Relaxed structures from a DFT study of these cases:
- a 2-atom Cu cluster on Ge(100)-(2×1), with one H on each dimer atom
- a single Cu adatom on Ge(100)-(2×1), with one H on each dimer atom
- a 3-atom Cu cluster on Ge(100)-(2×1), with one H on each dimer atom
- a 4-atom Cu cluster on Ge(100)-(2×1), with one H on each dimer atom
- a 5-atom Cu cluster on Ge(100)-(2×1), with one H on each dimer atom
- a 6-atom Cu cluster on Ge(100)-(2×1), with one H on each dimer atom

They can include metastable forms and reference structures, such as a clean host or a free molecule. Learned potentials proposed many of the starting structures, and made any amorphous part.

A clean slab (Ge56H24), relaxed in r2SCAN+rVV10 with the first 32 atoms held:
80
Lattice="11.3135 0 0 0 11.3135 0 0 0 29.2" pbc="T T F"
H 9.33 0.848 2
H 3.676 0.85 2.007
H 4.807 1.982 2.007
H 10.466 1.984 2
H 0.845 3.676 2
H 6.504 3.679 2.007
H 1.981 4.812 2
H 7.635 4.81 2.007
H 3.673 6.505 2
H 9.332 6.507 2.007
H 4.809 7.641 2
H 10.464 7.638 2.007
H 0.847 9.335 2.007
H 6.501 9.333 2
H 1.979 10.467 2.007
H 7.638 10.469 2
Ge 2.827 0.002 2.937
Ge 8.484 0.002 2.937
Ge 5.655 2.83 2.937
Ge 11.312 2.83 2.937
Ge 2.827 5.659 2.937
Ge 8.484 5.659 2.937
Ge 5.655 8.487 2.937
Ge 11.312 8.487 2.937
Ge 1.413 1.416 4.352
Ge 7.07 1.416 4.352
Ge 4.241 4.244 4.352
Ge 9.898 4.244 4.352
Ge 1.413 7.073 4.352
Ge 7.07 7.073 4.352
Ge 4.241 9.901 4.352
Ge 9.898 9.901 4.352
Ge 11.29 0.024 5.757
Ge 8.506 2.808 5.757
Ge 2.805 2.852 5.757
Ge 0.021 5.636 5.757
Ge 5.633 5.681 5.757
Ge 2.849 8.465 5.757
Ge 8.462 8.509 5.757
Ge 5.678 11.293 5.757
Ge 4.241 1.416 7.082
Ge 7.07 4.244 7.082
Ge 9.898 7.073 7.082
Ge 1.413 9.901 7.082
Ge 9.898 1.416 7.254
Ge 1.413 4.244 7.254
Ge 4.241 7.073 7.254
Ge 7.07 9.901 7.254
Ge 2.827 0.002 8.443
Ge 5.655 2.83 8.443
Ge 8.484 5.659 8.443
Ge 11.312 8.487 8.443
Ge 8.484 0.002 8.713
Ge 11.312 2.83 8.713
Ge 2.827 5.659 8.713
Ge 5.655 8.487 8.713
Ge 1.496 1.333 10.001
Ge 6.987 1.499 10.001
Ge 4.324 4.162 10.001
Ge 9.815 4.327 10.001
Ge 7.152 6.99 10.001
Ge 1.33 7.155 10.001
Ge 9.981 9.818 10.001
Ge 4.159 9.984 10.001
Ge 5.124 0.533 11.261
Ge 3.358 2.299 11.261
Ge 7.952 3.362 11.261
Ge 6.187 5.127 11.261
Ge 10.781 6.19 11.261
Ge 9.015 7.955 11.261
Ge 2.296 9.018 11.261
Ge 0.53 10.784 11.261
H 5.502 0.155 12.703
H 2.981 2.677 12.703
H 8.33 2.984 12.703
H 5.809 5.505 12.703
H 11.159 5.812 12.703
H 8.637 8.333 12.703
H 2.674 8.64 12.703
H 0.152 11.162 12.703

A slab (CuGe56H24, net moment 0.9 μB), relaxed in r2SCAN+rVV10 with the first 32 atoms held:
81
Lattice="11.3135 0 0 0 11.3135 0 0 0 29.2" pbc="T T F"
H 3.676 0.85 2.007
H 9.33 0.848 2
H 4.807 1.982 2.007
H 10.466 1.984 2
H 0.845 3.676 2
H 6.504 3.679 2.007
H 1.981 4.812 2
H 7.635 4.81 2.007
H 3.673 6.505 2
H 9.332 6.507 2.007
H 4.81 7.641 2
H 10.464 7.638 2.007
H 0.847 9.335 2.007
H 6.502 9.333 2
H 1.979 10.467 2.007
H 7.638 10.469 2
Ge 2.827 0.002 2.937
Ge 8.484 0.002 2.937
Ge -0.001 2.83 2.937
Ge 5.656 2.83 2.937
Ge 2.827 5.659 2.937
Ge 8.484 5.659 2.937
Ge -0.001 8.487 2.937
Ge 5.656 8.487 2.937
Ge 1.413 1.416 4.352
Ge 7.07 1.416 4.352
Ge 4.241 4.244 4.352
Ge 9.898 4.244 4.352
Ge 1.413 7.073 4.352
Ge 7.07 7.073 4.352
Ge 4.241 9.901 4.352
Ge 9.898 9.901 4.352
Ge 5.66 5.654 5.748
Ge 11.293 0.021 5.769
Ge 8.51 2.804 5.766
Ge 2.806 2.855 5.759
Ge 0.012 5.65 5.756
Ge 2.845 8.469 5.755
Ge 8.458 8.508 5.759
Ge 5.664 11.303 5.756
Ge 4.24 1.426 7.085
Ge 7.08 4.235 7.102
Ge 9.888 7.073 7.085
Ge 1.418 9.896 7.1
Ge 1.399 4.253 7.246
Ge 4.253 7.061 7.214
Ge 7.061 9.915 7.246
Ge 9.9 1.414 7.266
Ge 2.817 0.024 8.455
Ge 5.655 2.825 8.464
Ge 8.49 5.659 8.465
Ge 11.29 8.496 8.454
Ge 8.468 0.007 8.732
Ge 11.307 2.846 8.732
Ge 2.846 5.625 8.735
Ge 5.689 8.468 8.735
Cu 3.62 7.692 9.825
Ge 1.501 1.361 10.013
Ge 6.988 1.509 10.027
Ge 4.333 4.146 10.034
Ge 9.805 4.326 10.028
Ge 7.168 6.98 10.034
Ge 1.231 7.127 10.038
Ge 9.953 9.813 10.013
Ge 4.187 10.082 10.037
Ge 0.488 10.825 11.246
Ge 5.146 0.589 11.349
Ge 3.353 2.307 11.311
Ge 7.944 3.37 11.294
Ge 6.181 5.132 11.297
Ge 10.725 6.168 11.349
Ge 9.007 7.961 11.311
Ge 2.245 9.069 11.329
H 2.949 2.691 12.744
H 8.335 2.979 12.73
H 5.787 5.527 12.731
H 8.623 8.365 12.744
H 0.154 11.159 12.712
H 5.526 0.172 12.778
H 11.142 5.787 12.778
H 2.638 8.676 12.763

A slab (CuGe56H24, net moment 0.8 μB), relaxed in r2SCAN+rVV10 with the first 32 atoms held:
81
Lattice="11.3135 0 0 0 11.3135 0 0 0 29.2" pbc="T T F"
H 3.676 0.85 2.007
H 9.33 0.848 2
H 4.807 1.982 2.007
H 10.466 1.984 2
H 0.845 3.676 2
H 6.504 3.679 2.007
H 1.981 4.812 2
H 7.635 4.81 2.007
H 3.673 6.505 2
H 9.332 6.507 2.007
H 4.81 7.641 2
H 10.464 7.638 2.007
H 0.847 9.335 2.007
H 6.502 9.333 2
H 1.979 10.467 2.007
H 7.638 10.469 2
Ge 2.827 0.002 2.937
Ge 8.484 0.002 2.937
Ge -0.001 2.83 2.937
Ge 5.656 2.83 2.937
Ge 2.827 5.659 2.937
Ge 8.484 5.659 2.937
Ge -0.001 8.487 2.937
Ge 5.656 8.487 2.937
Ge 1.413 1.416 4.352
Ge 7.07 1.416 4.352
Ge 4.241 4.244 4.352
Ge 9.898 4.244 4.352
Ge 1.413 7.073 4.352
Ge 7.07 7.073 4.352
Ge 4.241 9.901 4.352
Ge 9.898 9.901 4.352
Ge 11.294 0.02 5.774
Ge 8.51 2.804 5.771
Ge 2.809 2.852 5.76
Ge 0.008 5.652 5.759
Ge 5.664 5.65 5.756
Ge 2.842 8.472 5.76
Ge 8.462 8.505 5.76
Ge 5.662 11.306 5.758
Ge 4.241 1.428 7.095
Ge 7.082 4.232 7.115
Ge 9.886 7.073 7.095
Ge 1.417 9.897 7.11
Ge 1.391 4.241 7.24
Ge 4.253 7.061 7.219
Ge 7.073 9.923 7.24
Ge 9.901 1.413 7.271
Ge 2.824 0.023 8.467
Ge 5.656 2.823 8.482
Ge 8.491 5.658 8.482
Ge 11.291 8.49 8.467
Ge 8.474 0.005 8.745
Ge 11.309 2.84 8.745
Ge 2.829 5.605 8.734
Ge 5.709 8.485 8.734
Cu 3.612 7.702 9.74
Ge 1.503 1.353 10.031
Ge 6.992 1.505 10.045
Ge 9.809 4.322 10.045
Ge 9.96 9.81 10.031
Ge 4.201 10.081 10.05
Ge 4.327 4.144 10.051
Ge 7.17 6.987 10.051
Ge 1.233 7.113 10.05
Ge 3.353 2.303 11.331
Ge 7.942 3.372 11.311
Ge 6.18 5.134 11.311
Ge 9.011 7.961 11.331
Ge 2.263 9.051 11.324
Ge 0.503 10.811 11.268
Ge 5.148 0.589 11.373
Ge 10.725 6.166 11.373
H 5.792 5.522 12.749
H 0.174 11.14 12.736
H 5.529 0.168 12.801
H 2.951 2.683 12.767
H 8.329 2.984 12.75
H 11.146 5.785 12.801
H 8.631 8.364 12.766
H 2.669 8.645 12.751

A slab (CuGe56H24, net moment 1 μB), relaxed in r2SCAN+rVV10 with the first 32 atoms held:
81
Lattice="11.3135 0 0 0 11.3135 0 0 0 29.2" pbc="T T F"
H 3.676 0.85 2.007
H 9.33 0.848 2
H 4.807 1.982 2.007
H 10.466 1.984 2
H 0.845 3.676 2
H 6.504 3.679 2.007
H 1.981 4.812 2
H 7.635 4.81 2.007
H 3.673 6.505 2
H 9.332 6.507 2.007
H 4.81 7.641 2
H 10.464 7.638 2.007
H 0.847 9.335 2.007
H 6.502 9.333 2
H 1.979 10.467 2.007
H 7.638 10.469 2
Ge 2.827 0.002 2.937
Ge 8.484 0.002 2.937
Ge -0.001 2.83 2.937
Ge 5.656 2.83 2.937
Ge 2.827 5.659 2.937
Ge 8.484 5.659 2.937
Ge -0.001 8.487 2.937
Ge 5.656 8.487 2.937
Ge 1.413 1.416 4.352
Ge 7.07 1.416 4.352
Ge 4.241 4.244 4.352
Ge 9.898 4.244 4.352
Ge 1.413 7.073 4.352
Ge 7.07 7.073 4.352
Ge 4.241 9.901 4.352
Ge 9.898 9.901 4.352
Ge 11.29 0.024 5.768
Ge 2.811 2.843 5.762
Ge 8.506 2.808 5.768
Ge 0.012 5.643 5.76
Ge 5.645 5.669 5.757
Ge 2.84 8.474 5.758
Ge 8.47 8.504 5.763
Ge 5.672 11.301 5.761
Ge 4.242 1.416 7.104
Ge 7.072 4.243 7.101
Ge 9.899 7.073 7.104
Ge 1.413 9.903 7.1
Ge 1.396 4.231 7.238
Ge 4.242 7.072 7.226
Ge 7.079 9.913 7.242
Ge 9.898 1.415 7.269
Ge 2.824 0 8.473
Ge 5.659 2.833 8.472
Ge 8.484 5.655 8.472
Ge 0.003 8.492 8.473
Ge 8.481 0.002 8.739
Ge 11.311 2.832 8.739
Ge 2.822 5.651 8.698
Ge 5.658 8.488 8.708
Ge 1.49 1.327 10.03
Ge 6.995 1.511 10.032
Ge 4.296 4.164 10.026
Ge 9.804 4.32 10.032
Ge 7.154 7.018 10.027
Ge 1.33 7.128 10.033
Ge 9.988 9.825 10.03
Ge 4.185 9.987 10.034
Cu 4.163 7.119 10.348
Ge 5.136 0.546 11.303
Ge 3.348 2.293 11.3
Ge 7.93 3.385 11.299
Ge 6.128 5.187 11.297
Ge 10.772 6.177 11.303
Ge 9.025 7.965 11.301
Ge 2.341 8.975 11.311
Ge 0.54 10.775 11.294
H 5.519 0.167 12.745
H 2.963 2.674 12.741
H 8.317 2.997 12.74
H 11.152 5.795 12.745
H 8.644 8.349 12.742
H 0.158 11.156 12.738
H 5.768 5.547 12.75
H 2.692 8.622 12.768

A slab (CuGe56H24), relaxed in r2SCAN+rVV10 with the first 32 atoms held:
81
Lattice="11.3135 0 0 0 11.3135 0 0 0 29.2" pbc="T T F"
H 3.676 0.85 2.007
H 9.33 0.848 2
H 4.807 1.982 2.007
H 10.466 1.984 2
H 0.845 3.676 2
H 6.504 3.679 2.007
H 1.981 4.812 2
H 7.635 4.81 2.007
H 3.673 6.505 2
H 9.332 6.507 2.007
H 4.81 7.641 2
H 10.464 7.638 2.007
H 0.847 9.335 2.007
H 6.502 9.333 2
H 1.979 10.467 2.007
H 7.638 10.469 2
Ge 2.827 0.002 2.937
Ge 8.484 0.002 2.937
Ge -0.001 2.83 2.937
Ge 5.656 2.83 2.937
Ge 2.827 5.659 2.937
Ge 8.484 5.659 2.937
Ge -0.001 8.487 2.937
Ge 5.656 8.487 2.937
Ge 1.413 1.416 4.352
Ge 7.07 1.416 4.352
Ge 4.241 4.244 4.352
Ge 9.898 4.244 4.352
Ge 1.413 7.073 4.352
Ge 7.07 7.073 4.352
Ge 4.241 9.901 4.352
Ge 9.898 9.901 4.352
Ge 11.29 0.024 5.771
Ge 8.511 2.803 5.767
Ge 2.806 2.855 5.76
Ge 0.009 5.652 5.756
Ge 5.662 5.652 5.752
Ge 2.845 8.469 5.759
Ge 8.459 8.508 5.76
Ge 5.662 11.305 5.756
Ge 4.24 1.427 7.093
Ge 7.081 4.233 7.11
Ge 9.887 7.074 7.093
Ge 1.417 9.897 7.103
Ge 1.391 4.247 7.243
Ge 4.255 7.059 7.22
Ge 7.067 9.922 7.243
Ge 9.899 1.415 7.273
Ge 2.817 0.022 8.462
Ge 5.657 2.823 8.476
Ge 8.491 5.657 8.476
Ge 11.292 8.497 8.462
Ge 8.468 0.008 8.743
Ge 11.307 2.846 8.743
Ge 2.837 5.613 8.728
Ge 5.701 8.478 8.728
Cu 3.621 7.692 9.82
Ge 1.505 1.356 10.023
Ge 6.986 1.512 10.046
Ge 4.331 4.144 10.045
Ge 9.802 4.329 10.046
Ge 7.17 6.983 10.045
Ge 1.232 7.127 10.049
Ge 9.958 9.809 10.023
Ge 4.187 10.081 10.048
Ge 3.355 2.304 11.324
Ge 7.938 3.376 11.308
Ge 6.179 5.135 11.306
Ge 9.01 7.959 11.324
Ge 2.245 9.069 11.34
Ge 0.492 10.822 11.258
Ge 5.141 0.59 11.365
Ge 10.724 6.173 11.365
H 8.32 2.994 12.748
H 5.792 5.522 12.744
H 0.166 11.148 12.727
H 5.518 0.172 12.794
H 2.949 2.685 12.758
H 11.142 5.796 12.795
H 8.629 8.365 12.757
H 2.636 8.678 12.775

A slab (CuGe56H24), relaxed in r2SCAN+rVV10 with the first 32 atoms held:
81
Lattice="11.3135 0 0 0 11.3135 0 0 0 29.2" pbc="T T F"
H 3.676 0.85 2.007
H 9.33 0.848 2
H 4.807 1.982 2.007
H 10.466 1.984 2
H 0.845 3.676 2
H 6.504 3.679 2.007
H 1.981 4.812 2
H 7.635 4.81 2.007
H 3.673 6.505 2
H 9.332 6.507 2.007
H 4.81 7.641 2
H 10.464 7.638 2.007
H 0.847 9.335 2.007
H 6.502 9.333 2
H 1.979 10.467 2.007
H 7.638 10.469 2
Ge 2.827 0.002 2.937
Ge 8.484 0.002 2.937
Ge -0.001 2.83 2.937
Ge 5.656 2.83 2.937
Ge 2.827 5.659 2.937
Ge 8.484 5.659 2.937
Ge -0.001 8.487 2.937
Ge 5.656 8.487 2.937
Ge 1.413 1.416 4.352
Ge 7.07 1.416 4.352
Ge 4.241 4.244 4.352
Ge 9.898 4.244 4.352
Ge 1.413 7.073 4.352
Ge 7.07 7.073 4.352
Ge 4.241 9.901 4.352
Ge 9.898 9.901 4.352
Ge 11.306 0.011 5.754
Ge 2.808 2.85 5.759
Ge 8.51 2.809 5.758
Ge 5.646 5.665 5.754
Ge 11.304 5.666 5.754
Ge 2.849 8.461 5.758
Ge 8.457 8.514 5.767
Ge 5.678 11.292 5.77
Ge 4.237 1.42 7.098
Ge 7.082 4.244 7.089
Ge 9.885 7.086 7.111
Ge 1.414 9.889 7.09
Ge 9.899 1.391 7.24
Ge 1.398 4.258 7.223
Ge 4.266 7.072 7.239
Ge 7.069 9.902 7.273
Ge 5.679 2.819 8.454
Ge 8.472 5.664 8.475
Ge 11.308 8.499 8.475
Ge 2.837 11.294 8.455
Ge 11.258 2.837 8.729
Ge 2.82 5.713 8.727
Ge 5.661 8.473 8.743
Ge 8.498 11.31 8.743
Cu 2.046 3.612 9.777
Ge 1.468 1.232 10.04
Ge 7.009 1.51 10.021
Ge 4.426 4.19 10.037
Ge 9.791 4.338 10.042
Ge 7.162 6.99 10.049
Ge 1.32 7.178 10.041
Ge 9.981 9.808 10.049
Ge 4.147 9.962 10.02
Ge 5.159 0.498 11.253
Ge 3.409 2.251 11.328
Ge 7.955 3.361 11.322
Ge 10.787 6.184 11.301
Ge 9.03 7.941 11.31
Ge 2.298 9.015 11.322
Ge 6.239 5.143 11.363
Ge 0.515 10.73 11.364
H 5.481 0.176 12.722
H 11.177 5.794 12.737
H 3.013 2.648 12.759
H 8.336 2.954 12.755
H 5.808 5.511 12.791
H 8.653 8.319 12.752
H 2.706 8.633 12.754
H 0.146 11.158 12.793

A clean slab (Ge56H24), relaxed in PBEsol with the first 32 atoms held:
80
Lattice="11.3135 0 0 0 11.3135 0 0 0 29.2" pbc="T T F"
H 9.33 0.848 2
H 3.676 0.85 2.007
H 4.807 1.982 2.007
H 10.466 1.984 2
H 0.845 3.676 2
H 6.504 3.679 2.007
H 1.981 4.812 2
H 7.635 4.81 2.007
H 3.673 6.505 2
H 9.332 6.507 2.007
H 4.809 7.641 2
H 10.464 7.638 2.007
H 0.847 9.335 2.007
H 6.501 9.333 2
H 1.979 10.467 2.007
H 7.638 10.469 2
Ge 2.827 0.002 2.937
Ge 8.484 0.002 2.937
Ge 5.655 2.83 2.937
Ge 11.312 2.83 2.937
Ge 2.827 5.659 2.937
Ge 8.484 5.659 2.937
Ge 5.655 8.487 2.937
Ge 11.312 8.487 2.937
Ge 1.413 1.416 4.352
Ge 7.07 1.416 4.352
Ge 4.241 4.244 4.352
Ge 9.898 4.244 4.352
Ge 1.413 7.073 4.352
Ge 7.07 7.073 4.352
Ge 4.241 9.901 4.352
Ge 9.898 9.901 4.352
Ge 11.29 0.025 5.762
Ge 8.507 2.807 5.762
Ge 2.804 2.853 5.762
Ge 0.021 5.636 5.762
Ge 5.633 5.681 5.762
Ge 2.85 8.464 5.762
Ge 8.461 8.51 5.762
Ge 5.678 11.293 5.762
Ge 4.241 1.416 7.092
Ge 7.07 4.244 7.092
Ge 9.898 7.073 7.092
Ge 1.413 9.901 7.092
Ge 9.898 1.416 7.263
Ge 1.413 4.244 7.263
Ge 4.241 7.073 7.263
Ge 7.07 9.901 7.263
Ge 2.827 0.002 8.46
Ge 5.655 2.83 8.46
Ge 8.484 5.659 8.46
Ge 11.312 8.487 8.46
Ge 8.484 0.002 8.727
Ge 11.312 2.83 8.727
Ge 2.827 5.659 8.727
Ge 5.655 8.487 8.727
Ge 1.496 1.333 10.019
Ge 6.987 1.498 10.019
Ge 4.324 4.162 10.019
Ge 9.816 4.327 10.019
Ge 7.152 6.99 10.019
Ge 1.33 7.155 10.019
Ge 9.981 9.819 10.019
Ge 4.159 9.984 10.019
Ge 5.122 0.535 11.278
Ge 3.36 2.297 11.278
Ge 7.951 3.363 11.278
Ge 6.189 5.125 11.278
Ge 10.779 6.192 11.278
Ge 9.017 7.954 11.278
Ge 2.294 9.02 11.278
Ge 0.532 10.782 11.278
H 5.496 0.161 12.735
H 2.986 2.671 12.735
H 8.325 2.99 12.735
H 5.815 5.499 12.735
H 11.153 5.818 12.735
H 8.643 8.328 12.735
H 2.668 8.646 12.735
H 0.158 11.156 12.735

A slab (CuGe56H24), relaxed in PBEsol with the first 32 atoms held:
81
Lattice="11.3135 0 0 0 11.3135 0 0 0 29.2" pbc="T T F"
H 3.676 0.85 2.007
H 9.33 0.848 2
H 4.807 1.982 2.007
H 10.466 1.984 2
H 0.845 3.676 2
H 6.504 3.679 2.007
H 1.981 4.812 2
H 7.635 4.81 2.007
H 3.673 6.505 2
H 9.332 6.507 2.007
H 4.81 7.641 2
H 10.464 7.638 2.007
H 0.847 9.335 2.007
H 6.502 9.333 2
H 1.979 10.467 2.007
H 7.638 10.469 2
Ge 2.827 0.002 2.937
Ge 8.484 0.002 2.937
Ge -0.001 2.83 2.937
Ge 5.656 2.83 2.937
Ge 2.827 5.659 2.937
Ge 8.484 5.659 2.937
Ge -0.001 8.487 2.937
Ge 5.656 8.487 2.937
Ge 1.413 1.416 4.352
Ge 7.07 1.416 4.352
Ge 4.241 4.244 4.352
Ge 9.898 4.244 4.352
Ge 1.413 7.073 4.352
Ge 7.07 7.073 4.352
Ge 4.241 9.901 4.352
Ge 9.898 9.901 4.352
Ge 11.291 0.023 5.774
Ge 8.512 2.802 5.772
Ge 2.806 2.855 5.764
Ge 0.006 5.653 5.759
Ge 5.664 5.65 5.761
Ge 2.846 8.468 5.764
Ge 8.459 8.508 5.764
Ge 5.661 11.308 5.759
Ge 4.241 1.43 7.104
Ge 7.083 4.231 7.123
Ge 9.885 7.073 7.104
Ge 1.418 9.896 7.11
Ge 1.383 4.242 7.246
Ge 4.254 7.06 7.234
Ge 7.072 9.931 7.246
Ge 9.901 1.413 7.279
Ge 2.817 0.021 8.474
Ge 5.657 2.824 8.495
Ge 8.49 5.657 8.495
Ge 11.293 8.497 8.474
Ge 2.832 5.606 8.738
Ge 5.708 8.482 8.738
Ge 8.472 0.01 8.757
Ge 11.304 2.842 8.758
Cu 3.605 7.709 9.799
Ge 1.508 1.355 10.04
Ge 9.958 9.806 10.04
Ge 6.989 1.513 10.066
Ge 4.329 4.147 10.066
Ge 9.801 4.325 10.066
Ge 7.168 6.985 10.066
Ge 1.23 7.119 10.059
Ge 4.195 10.084 10.059
Ge 3.359 2.298 11.345
Ge 7.933 3.381 11.333
Ge 6.178 5.136 11.33
Ge 9.017 7.955 11.345
Ge 2.25 9.064 11.347
Ge 0.5 10.815 11.271
Ge 5.146 0.592 11.388
Ge 10.722 6.168 11.388
H 5.517 0.165 12.829
H 2.951 2.673 12.791
H 8.314 3 12.786
H 5.793 5.522 12.78
H 11.149 5.797 12.829
H 8.642 8.364 12.791
H 2.647 8.667 12.79
H 0.19 11.124 12.758

A clean slab (Ge56H24), relaxed in rev-vdW-DF2 with the first 32 atoms held:
80
Lattice="11.3135 0 0 0 11.3135 0 0 0 29.2" pbc="T T F"
H 9.33 0.848 2
H 3.676 0.85 2.007
H 4.807 1.982 2.007
H 10.466 1.984 2
H 0.845 3.676 2
H 6.504 3.679 2.007
H 1.981 4.812 2
H 7.635 4.81 2.007
H 3.673 6.505 2
H 9.332 6.507 2.007
H 4.809 7.641 2
H 10.464 7.638 2.007
H 0.847 9.335 2.007
H 6.501 9.333 2
H 1.979 10.467 2.007
H 7.638 10.469 2
Ge 2.827 0.002 2.937
Ge 8.484 0.002 2.937
Ge 5.655 2.83 2.937
Ge 11.312 2.83 2.937
Ge 2.827 5.659 2.937
Ge 8.484 5.659 2.937
Ge 5.655 8.487 2.937
Ge 11.312 8.487 2.937
Ge 1.413 1.416 4.352
Ge 7.07 1.416 4.352
Ge 4.241 4.244 4.352
Ge 9.898 4.244 4.352
Ge 1.413 7.073 4.352
Ge 7.07 7.073 4.352
Ge 4.241 9.901 4.352
Ge 9.898 9.901 4.352
Ge 11.292 0.022 5.792
Ge 8.504 2.81 5.792
Ge 2.807 2.85 5.792
Ge 0.019 5.639 5.792
Ge 5.636 5.678 5.792
Ge 2.847 8.467 5.792
Ge 8.464 8.507 5.792
Ge 5.675 11.295 5.792
Ge 4.241 1.416 7.158
Ge 7.07 4.244 7.158
Ge 9.898 7.073 7.158
Ge 1.413 9.901 7.158
Ge 9.898 1.416 7.314
Ge 1.413 4.244 7.314
Ge 4.241 7.073 7.314
Ge 7.07 9.901 7.314
Ge 2.827 0.002 8.555
Ge 5.655 2.83 8.555
Ge 8.484 5.659 8.555
Ge 11.312 8.487 8.555
Ge 8.484 0.002 8.804
Ge 11.312 2.83 8.804
Ge 2.827 5.659 8.804
Ge 5.655 8.487 8.804
Ge 1.49 1.339 10.135
Ge 6.993 1.493 10.135
Ge 4.318 4.168 10.135
Ge 9.821 4.321 10.135
Ge 7.146 6.996 10.135
Ge 1.336 7.149 10.135
Ge 9.975 9.824 10.135
Ge 4.165 9.978 10.135
Ge 5.132 0.525 11.427
Ge 3.35 2.307 11.427
Ge 7.961 3.353 11.427
Ge 6.179 5.135 11.427
Ge 10.789 6.182 11.427
Ge 9.007 7.964 11.427
Ge 2.304 9.01 11.427
Ge 0.522 10.792 11.427
H 5.524 0.133 12.882
H 2.958 2.699 12.882
H 8.353 2.961 12.882
H 5.787 5.527 12.882
H 11.181 5.79 12.882
H 8.615 8.356 12.882
H 2.696 8.618 12.882
H 0.13 11.184 12.882

A slab (CuGe56H24), relaxed in rev-vdW-DF2 with the first 32 atoms held:
81
Lattice="11.3135 0 0 0 11.3135 0 0 0 29.2" pbc="T T F"
H 3.676 0.85 2.007
H 9.33 0.848 2
H 4.807 1.982 2.007
H 10.466 1.984 2
H 0.845 3.676 2
H 6.504 3.679 2.007
H 1.981 4.812 2
H 7.635 4.81 2.007
H 3.673 6.505 2
H 9.332 6.507 2.007
H 4.81 7.641 2
H 10.464 7.638 2.007
H 0.847 9.335 2.007
H 6.502 9.333 2
H 1.979 10.467 2.007
H 7.638 10.469 2
Ge 2.827 0.002 2.937
Ge 8.484 0.002 2.937
Ge -0.001 2.83 2.937
Ge 5.656 2.83 2.937
Ge 2.827 5.659 2.937
Ge 8.484 5.659 2.937
Ge -0.001 8.487 2.937
Ge 5.656 8.487 2.937
Ge 1.413 1.416 4.352
Ge 7.07 1.416 4.352
Ge 4.241 4.244 4.352
Ge 9.898 4.244 4.352
Ge 1.413 7.073 4.352
Ge 7.07 7.073 4.352
Ge 4.241 9.901 4.352
Ge 9.898 9.901 4.352
Ge 11.294 0.02 5.806
Ge 8.509 2.805 5.803
Ge 2.808 2.853 5.795
Ge 0.004 5.656 5.79
Ge 5.664 5.65 5.789
Ge 2.846 8.468 5.797
Ge 8.461 8.506 5.795
Ge 5.658 11.31 5.79
Ge 4.239 1.429 7.171
Ge 7.081 4.233 7.186
Ge 9.886 7.075 7.171
Ge 1.419 9.895 7.178
Ge 9.9 1.414 7.334
Ge 1.386 4.245 7.299
Ge 4.256 7.058 7.289
Ge 7.069 9.928 7.299
Ge 2.818 0.02 8.574
Ge 5.656 2.825 8.589
Ge 8.489 5.659 8.589
Ge 11.294 8.496 8.574
Ge 8.467 0.01 8.835
Ge 11.304 2.847 8.835
Ge 2.83 5.614 8.817
Ge 5.7 8.484 8.817
Cu 3.627 7.686 9.999
Ge 1.502 1.366 10.157
Ge 6.991 1.508 10.185
Ge 4.32 4.153 10.181
Ge 9.806 4.323 10.185
Ge 7.161 6.994 10.181
Ge 1.229 7.115 10.189
Ge 9.947 9.812 10.157
Ge 4.199 10.085 10.189
Ge 0.473 10.841 11.424
Ge 5.152 0.589 11.547
Ge 3.346 2.314 11.5
Ge 7.943 3.371 11.483
Ge 6.167 5.147 11.477
Ge 10.725 6.162 11.547
Ge 8.999 7.968 11.5
Ge 2.242 9.072 11.517
H 2.918 2.709 12.943
H 8.339 2.975 12.935
H 5.765 5.549 12.925
H 8.605 8.396 12.943
H 0.142 11.172 12.909
H 5.544 0.149 12.986
H 11.165 5.77 12.986
H 2.646 8.668 12.964

A slab (Cu2Ge56H24), relaxed in r2SCAN+rVV10 with the first 32 atoms held:
82
Lattice="11.3135 0 0 0 11.3135 0 0 0 29.2" pbc="T T F"
H 3.676 0.85 2.007
H 9.33 0.848 2
H 4.807 1.982 2.007
H 10.466 1.984 2
H 0.845 3.676 2
H 6.504 3.679 2.007
H 1.981 4.812 2
H 7.635 4.81 2.007
H 3.673 6.505 2
H 9.332 6.507 2.007
H 4.81 7.641 2
H 10.464 7.638 2.007
H 0.847 9.335 2.007
H 6.502 9.333 2
H 1.979 10.467 2.007
H 7.638 10.469 2
Ge 2.827 0.002 2.937
Ge 8.484 0.002 2.937
Ge -0.001 2.83 2.937
Ge 5.656 2.83 2.937
Ge 2.827 5.659 2.937
Ge 8.484 5.659 2.937
Ge -0.001 8.487 2.937
Ge 5.656 8.487 2.937
Ge 1.413 1.416 4.352
Ge 7.07 1.416 4.352
Ge 4.241 4.244 4.352
Ge 9.898 4.244 4.352
Ge 1.413 7.073 4.352
Ge 7.07 7.073 4.352
Ge 4.241 9.901 4.352
Ge 9.898 9.901 4.352
Ge 11.291 0.022 5.763
Ge 8.504 2.809 5.764
Ge 2.811 2.851 5.762
Ge 0.02 5.642 5.762
Ge 5.636 5.674 5.76
Ge 2.842 8.468 5.761
Ge 8.472 8.5 5.751
Ge 5.668 11.303 5.75
Ge 4.232 1.407 7.099
Ge 7.068 4.242 7.097
Ge 9.889 7.064 7.099
Ge 1.411 9.9 7.098
Ge 1.425 4.256 7.249
Ge 4.244 7.075 7.242
Ge 7.069 9.901 7.207
Ge 9.899 1.417 7.256
Ge 5.653 2.823 8.461
Ge 8.469 5.658 8.476
Ge 11.304 8.484 8.462
Ge 2.829 11.298 8.477
Ge 0.013 2.843 8.698
Ge 2.84 5.671 8.725
Ge 5.667 8.499 8.67
Ge 8.465 11.297 8.688
Ge 1.49 1.351 9.993
Ge 6.989 1.462 9.999
Ge 4.304 4.147 10.023
Ge 9.834 4.32 9.993
Ge 7.115 7.033 10.029
Ge 1.315 7.136 10.022
Ge 9.944 9.821 10
Ge 4.204 9.945 10.034
Ge 6.243 5.015 11.248
Ge 2.182 9.074 11.248
Ge 5.126 0.525 11.289
Ge 3.345 2.285 11.282
Ge 8.029 3.273 11.254
Ge 10.767 6.176 11.282
Ge 9.006 7.956 11.288
Ge 0.441 10.861 11.255
Cu 5.964 7.194 12.21
Cu 4.353 8.781 12.213
H 5.5 0.151 12.738
H 2.961 2.67 12.721
H 8.397 2.911 12.703
H 11.152 5.792 12.721
H 8.629 8.328 12.737
H 0.08 11.228 12.704
H 5.914 5.544 12.761
H 2.709 8.742 12.763
